Relaxed structures: R-3 ZnPtF6(01-12) on F-43m CdSe(110)

4 cells of ZnPtF6(01-12) on 4 of CdSe(110), with [20-2-1] along [1-1-2]; the film is strained by +4.8% and −4.2% in the plane and +0.0% along its normal. The learned potential PET-MAD placed the film on the substrate, for up to three pairs of terminations. DFT then relaxed up to 6 Å on each side of the interface, with the rest of the substrate held and the rest of the film rigid, and the same atoms of each slab alone.

The interface (44 Cd, 120 F, 20 Pt, 44 Se and 20 Zn atoms), relaxed in r2SCAN+rVV10:
248
Lattice="4.3211 6.1109 0 -12.9632 6.1109 0 0 0 56" pbc="T T F"
Se -2.155 1.693 7.595
Se -10.797 7.804 7.595
Se -6.476 7.804 7.595
Se -2.155 7.804 7.595
Cd 0.005 0.479 8.328
Cd -8.637 6.59 8.328
Cd -4.316 6.59 8.328
Cd 0.005 6.59 8.328
Cd -6.477 3.071 9.82
Cd -2.156 3.071 9.82
Cd 2.165 3.071 9.82
Cd -6.477 9.182 9.82
Se -8.639 4.598 9.99
Se -4.318 4.598 9.99
Se 0.003 4.598 9.99
Se -8.639 10.708 9.99
Cd 0.005 0.041 12.146
Se -2.156 1.574 12.057
Cd -8.637 6.152 12.146
Cd -4.316 6.152 12.146
Cd 0.005 6.152 12.146
Se -10.798 7.685 12.057
Se -6.477 7.685 12.057
Se -2.156 7.685 12.057
Cd -6.482 3.055 14.252
Cd -2.16 3.055 14.252
Cd 2.16 3.055 14.252
Se -8.642 4.583 14.252
Se -4.321 4.583 14.252
Se 0 4.583 14.252
Cd -6.482 9.166 14.252
Se -8.642 10.694 14.252
Cd 0 0 16.412
Se -2.16 1.528 16.412
Cd -8.642 6.111 16.412
Cd -4.321 6.111 16.412
Cd 0 6.111 16.412
Se -10.803 7.639 16.412
Se -6.482 7.639 16.412
Se -2.16 7.639 16.412
Cd -6.482 3.055 18.573
Cd -2.16 3.055 18.573
Cd 2.16 3.055 18.573
Se -8.642 4.583 18.573
Se -4.321 4.583 18.573
Se 0 4.583 18.573
Cd -6.482 9.166 18.573
Se -8.642 10.694 18.573
Cd 0 0 20.734
Se -2.16 1.528 20.734
Cd -8.642 6.111 20.734
Cd -4.321 6.111 20.734
Cd 0 6.111 20.734
Se -10.803 7.639 20.734
Se -6.482 7.639 20.734
Se -2.16 7.639 20.734
Cd -6.482 3.055 22.894
Cd -2.16 3.055 22.894
Cd 2.16 3.055 22.894
Se -8.642 4.583 22.894
Se -4.321 4.583 22.894
Se 0 4.583 22.894
Cd -6.482 9.166 22.894
Se -8.642 10.694 22.894
Cd -4.21 6.329 24.886
Cd -8.657 6.195 25.007
Se -10.904 7.607 25.003
Se -6.457 7.678 25.049
Se -2.167 1.345 25.089
Cd -0.135 6.003 25.119
Se -2.048 7.821 25.141
Cd -8.549 12.015 25.15
Se -8.788 10.258 27.04
Cd -6.435 3.506 27.2
Se -8.7 4.774 27.196
Se -4.304 5.102 27.214
Cd -6.386 9.171 27.297
Se -1.654 1.512 27.429
Se 0.213 4.782 27.412
Cd -11.019 8.813 27.375
Cd -2.159 4.011 27.993
Cd 0.377 7.005 28.779
Cd -3.934 6.937 29.133
Cd -8.763 6.482 29.348
Se -11.256 7.304 29.403
Se -1.705 8.331 29.412
Cd -8.409 11.257 29.429
Se -6.373 7.747 29.503
F -8.943 9.121 30.048
F 2.23 6.436 30.11
F -8.215 4.251 30.292
F -2.71 5.015 30.288
F -0.743 2.443 31.011
F -6.941 10.799 31.017
F -3.376 2.306 31.31
F 2.021 4.047 31.288
F -4.069 6.994 31.565
F -6.587 5.774 31.745
F -9.213 6.189 31.797
F -1.224 6.82 31.84
Pt -1.915 1.103 31.904
Pt -9.276 9.295 32.003
Zn -5.989 7.754 32.053
Zn -5.093 2.681 32.175
Zn 0.444 3.494 32.225
Pt -8.097 4.642 32.186
Pt -2.746 5.663 32.153
F 3.823 5.942 32.247
Zn -11.326 6.103 32.239
F -4.282 4.508 32.508
F -11.682 7.868 32.64
F -2.603 9.235 32.598
F -5.226 9.523 32.616
F -1.406 4.368 32.681
F 1.148 6.002 32.681
F -7.696 8.333 32.678
F -1.673 1.904 33.678
F -2.822 6.489 33.904
F -5.63 6.915 33.947
F -9.548 9.67 33.93
F -4.568 2.162 34.023
F -8.08 5.249 34.028
F -11.063 5.253 34.013
F 0.757 3.66 34.108
F -5.91 4.219 35.135
F 0.533 1.149 35.166
F -3.091 4.169 35.235
F -0.531 5.76 35.178
F -9.599 7.245 35.229
F -4.176 8.797 35.241
F -6.983 8.858 35.188
F 2.292 5.737 35.272
Zn -1.328 1.481 35.722
Zn -8.893 9.129 35.697
Pt -4.55 3.001 35.781
Zn -7.785 4.54 35.82
Pt 0.846 4.538 35.803
Pt -11.039 6.058 35.787
Zn -2.395 6.051 35.801
Pt -5.63 7.608 35.769
F -0.588 3.326 36.32
F -7.07 6.381 36.32
F -1.669 7.909 36.32
F -8.15 10.964 36.32
F -3.187 1.781 36.396
F 2.214 3.309 36.396
F -9.669 4.836 36.396
F -4.267 6.364 36.396
F -4.504 3.833 37.544
F 0.897 5.361 37.544
F -10.986 6.889 37.544
F -5.584 8.417 37.544
F -0.878 0.807 37.604
F -7.36 3.863 37.604
F -1.958 5.39 37.604
F -8.44 8.446 37.604
F -2.182 2.85 38.736
F -8.664 5.905 38.736
F -3.262 7.433 38.736
F -9.744 10.488 38.736
F 0.61 2.833 38.836
F -5.871 5.889 38.836
F -0.47 7.416 38.836
F -6.952 10.472 38.836
Pt -0.832 1.619 39.379
Zn -4.068 3.149 39.376
Pt -7.313 4.674 39.379
Zn 1.333 4.676 39.376
Zn -10.55 6.204 39.376
Pt -1.912 6.202 39.379
Zn -5.148 7.732 39.376
Pt -8.394 9.257 39.379
F -3.35 4.989 39.925
F 2.051 6.516 39.925
F -9.832 8.044 39.925
F -4.431 9.572 39.925
F -5.949 3.444 40.001
F -0.548 4.972 40.001
F -12.431 6.5 40.001
F -7.029 8.027 40.001
F -0.784 2.441 41.149
F -7.266 5.497 41.149
F -1.865 7.024 41.149
F -8.346 10.08 41.149
F -3.64 2.47 41.209
F 1.761 3.998 41.209
F -10.122 5.526 41.209
F -4.72 7.053 41.209
F -4.944 4.513 42.341
F 0.457 6.041 42.341
F -11.425 7.568 42.341
F -6.024 9.096 42.341
F -2.152 4.496 42.44
F 3.249 6.024 42.44
F -8.633 7.552 42.44
F -3.232 9.08 42.44
Zn -0.335 1.749 43.005
Pt -3.589 3.29 42.967
Zn -6.816 4.805 43.005
Pt 1.813 4.818 42.967
Pt -10.07 6.346 42.967
Zn -1.415 6.332 43.005
Pt -4.669 7.873 42.967
Zn -7.897 9.388 43.005
F 0.372 3.616 43.519
F -6.11 6.671 43.519
F -0.708 8.199 43.519
F -7.19 11.254 43.519
F -2.215 2.072 43.613
F -8.697 5.128 43.613
F -3.296 6.655 43.613
F -9.777 9.711 43.613
F -3.565 4.161 44.711
F 1.836 5.689 44.711
F -10.047 7.217 44.711
F -4.645 8.745 44.711
F 0.14 1.112 44.844
F -6.342 4.168 44.844
F -0.941 5.695 44.844
F -7.422 8.751 44.844
F -1.298 3.097 46.068
F -7.779 6.152 46.068
F -2.378 7.68 46.068
F -8.859 10.736 46.068
F 1.569 3.158 46.177
F -4.913 6.214 46.177
F 0.488 7.741 46.177
F -5.993 10.797 46.177
Zn -3.161 3.515 46.508
Zn 2.241 5.042 46.508
Zn -9.642 6.57 46.508
Zn -4.241 8.098 46.508
Pt 0.127 1.919 46.673
Pt -6.354 4.975 46.673
Pt -0.953 6.503 46.673
Pt -7.435 9.558 46.673
F -1.304 0.677 47.187
F -7.786 3.733 47.187
F -2.385 5.261 47.187
F -8.866 8.316 47.187
F -4.92 3.807 47.306
F 0.482 5.334 47.306
F -11.401 6.862 47.306
F -6 8.39 47.306
F 0.071 2.681 48.398
F -6.411 5.736 48.398
F -1.01 7.264 48.398
F -7.491 10.319 48.398

The strained slab of R-3 ZnPtF6(01-12) alone (120 F, 20 Pt and 20 Zn atoms), relaxed in r2SCAN+rVV10:
160
Lattice="4.3211 6.1109 0 -12.9632 6.1109 0 0 0 32" pbc="T T F"
F -2.72 5.191 6.985
F 2.682 6.718 6.985
F -9.201 8.246 6.984
F -3.8 9.774 6.985
F -3.127 2.538 8.087
F 2.274 4.066 8.087
F -9.609 5.593 8.087
F -4.207 7.122 8.087
F -0.267 2.618 8.195
F -6.748 5.673 8.194
F -1.346 7.201 8.194
F -7.829 10.256 8.194
Pt -1.692 1.371 8.712
Pt -8.173 4.427 8.712
Pt -2.772 5.954 8.712
Pt -9.254 9.009 8.712
Zn -4.886 2.826 8.879
Zn 0.515 4.354 8.879
Zn -11.368 5.881 8.879
Zn -5.966 7.409 8.879
F -4.209 4.709 9.2
F 1.192 6.237 9.201
F -10.692 7.764 9.201
F -5.289 9.292 9.201
F -0.266 0.19 9.306
F -6.748 3.246 9.307
F -1.346 4.774 9.306
F -7.828 7.829 9.306
F -1.698 2.171 10.541
F -8.18 5.226 10.541
F -2.778 6.754 10.541
F -9.26 9.809 10.541
F -4.491 2.173 10.68
F 0.911 3.7 10.68
F -10.972 5.228 10.68
F -5.571 6.756 10.68
F 0.641 1.2 11.775
F -5.84 4.255 11.776
F -0.439 5.783 11.776
F -6.92 8.839 11.776
F -3.033 4.242 11.871
F 2.368 5.77 11.871
F -9.515 7.297 11.87
F -4.114 8.825 11.871
Zn -1.239 1.53 12.368
Pt -4.47 3.041 12.418
Zn -7.72 4.585 12.368
Pt 0.931 4.569 12.418
Pt -10.952 6.096 12.418
Zn -2.319 6.113 12.368
Pt -5.55 7.624 12.418
Zn -8.801 9.168 12.368
F -0.506 3.364 12.947
F -6.988 6.419 12.947
F -1.587 7.947 12.947
F -8.068 11.002 12.947
F -3.105 1.819 13.023
F 2.296 3.347 13.023
F -9.587 4.875 13.023
F -4.185 6.402 13.023
F -0.796 0.845 14.231
F -7.278 3.901 14.231
F -4.422 3.872 14.171
F -1.876 5.428 14.231
F 0.979 5.399 14.171
F -10.904 6.927 14.171
F -8.358 8.484 14.231
F -5.502 8.455 14.171
F -2.1 2.888 15.363
F -8.582 5.944 15.363
F -3.18 7.471 15.363
F -9.662 10.527 15.363
F 0.692 2.872 15.463
F -5.789 5.927 15.463
F -0.388 7.455 15.463
F -6.87 10.51 15.463
Pt -0.75 1.657 16.006
Zn -3.986 3.187 16.003
Pt -7.231 4.713 16.006
Zn 1.415 4.715 16.003
Zn -10.468 6.242 16.003
Pt -1.83 6.24 16.006
Zn -5.066 7.77 16.003
Pt -8.312 9.296 16.006
F -5.867 3.482 16.628
F -3.268 5.027 16.552
F -0.466 5.01 16.628
F -12.349 6.538 16.628
F 2.133 6.555 16.552
F -9.75 8.082 16.552
F -6.947 8.066 16.628
F -4.349 9.61 16.552
F -3.558 2.509 17.836
F -0.702 2.479 17.776
F 1.843 4.036 17.836
F -7.184 5.535 17.776
F -10.04 5.564 17.836
F -4.638 7.092 17.836
F -1.783 7.063 17.776
F -8.264 10.118 17.776
F -4.862 4.551 18.968
F 0.539 6.079 18.968
F -11.343 7.607 18.968
F -5.942 9.134 18.968
F -2.07 4.535 19.067
F 3.332 6.062 19.067
F -8.551 7.59 19.067
F -3.15 9.118 19.067
Zn -0.253 1.787 19.632
Pt -3.507 3.328 19.594
Zn -6.734 4.843 19.632
Pt 1.895 4.856 19.594
Pt -9.988 6.384 19.594
Zn -1.333 6.37 19.632
Pt -4.587 7.912 19.594
Zn -7.815 9.426 19.632
F 0.454 3.654 20.146
F -6.028 6.709 20.146
F -0.626 8.237 20.146
F -7.108 11.293 20.146
F -2.133 2.11 20.24
F -8.615 5.166 20.24
F -3.214 6.694 20.24
F -9.695 9.749 20.24
F -3.483 4.199 21.338
F 1.918 5.727 21.338
F -9.965 7.255 21.338
F -4.563 8.783 21.338
F 0.222 1.15 21.471
F -6.26 4.206 21.471
F -0.859 5.734 21.471
F -7.34 8.789 21.471
F -1.215 3.135 22.695
F -7.697 6.191 22.695
F -2.296 7.718 22.695
F -8.777 10.774 22.695
F 1.651 3.196 22.804
F -4.831 6.252 22.804
F 0.571 7.78 22.804
F -5.911 10.835 22.804
Zn -3.079 3.553 23.136
Zn 2.323 5.081 23.136
Zn -9.56 6.608 23.136
Zn -4.159 8.136 23.136
Pt 0.209 1.958 23.3
Pt -6.272 5.013 23.3
Pt -0.871 6.541 23.3
Pt -7.353 9.596 23.3
F -1.222 0.716 23.814
F -7.704 3.771 23.814
F -2.303 5.299 23.814
F -8.784 8.354 23.814
F -4.838 3.845 23.933
F 0.564 5.372 23.933
F -11.319 6.9 23.933
F -5.918 8.428 23.933
F 0.153 2.719 25.026
F -6.329 5.774 25.026
F -0.928 7.302 25.026
F -7.409 10.358 25.026
